Relaxed crystal structures

Zn3MnO4 (I-42m), relaxed in r2SCAN+U:
{"group": "I-42m", "cell": {"a": 4.607, "c": 9.191}, "sites": [["Mn", "2a", 0, 0, 0], ["Zn", "2b", 0, 0, 0.5], ["Zn", "4d", 0, 0.5, 0.25], ["O", "8i", 0.2577, 0.2577, 0.1284]]}

Zn4MnO5 (I-4m2), relaxed in r2SCAN+U:
{"group": "I-4m2", "cell": {"a": 3.232, "c": 23.107}, "sites": [["Mn", "2a", 0, 0, 0], ["Zn", "4e", 0, 0, 0.2011], ["Zn", "4e", 0, 0, 0.3968], ["O", "4f", 0, 0.5, 0.0541], ["O", "4f", 0, 0.5, 0.8479], ["O", "2c", 0, 0.5, 0.25]]}

Zn3MnO4 (P-43m), relaxed in r2SCAN+U:
{"group": "P-43m", "cell": {"a": 4.604}, "sites": [["Mn", "1a", 0, 0, 0], ["Zn", "3c", 0, 0.5, 0.5], ["O", "4e", 0.2566, 0.2566, 0.2566]]}

Zn4MnO5 (I-4), relaxed in r2SCAN+U:
{"group": "I-4", "cell": {"a": 7.259, "c": 4.597}, "sites": [["Mn", "2a", 0, 0, 0], ["Zn", "8g", 0.1978, 0.4007, 0.0006], ["O", "8g", 0.104, 0.2054, 0.2597], ["O", "2d", 0, 0.5, 0.75]]}

Zn4MnO5 (I-4m2), relaxed in r2SCAN+U:
{"group": "I-4m2", "cell": {"a": 3.235, "c": 69.194}, "sites": [["Mn", "2a", 0, 0, 0], ["Mn", "4e", 0, 0, 0.464], ["Zn", "4e", 0, 0, 0.0704], ["Zn", "4e", 0, 0, 0.3969], ["Zn", "4e", 0, 0, 0.1357], ["Zn", "4e", 0, 0, 0.3316], ["Zn", "4e", 0, 0, 0.201], ["Zn", "4e", 0, 0, 0.2663], ["O", "4f", 0, 0.5, 0.018], ["O", "4f", 0, 0.5, 0.946], ["O", "4f", 0, 0.5, 0.0867], ["O", "4f", 0, 0.5, 0.8806], ["O", "4f", 0, 0.5, 0.152], ["O", "4f", 0, 0.5, 0.8153], ["O", "4f", 0, 0.5, 0.2173], ["O", "2d", 0, 0.5, 0.75]]}

Mn2Mo3O8 (P63mc), relaxed in r2SCANh:
{"group": "P6_3mc", "cell": {"a": 5.765, "c": 10.268}, "sites": [["Mn", "2b", "1/3", "2/3", 0.9514], ["Mn", "2b", "1/3", "2/3", 0.5125], ["Mo", "6c", 0.145, 0.855, 0.2488], ["O", "2a", 0, 0, 0.3866], ["O", "2b", "1/3", "2/3", 0.1478], ["O", "6c", 0.488, 0.512, 0.3584], ["O", "6c", 0.1642, 0.8358, 0.6347]]}
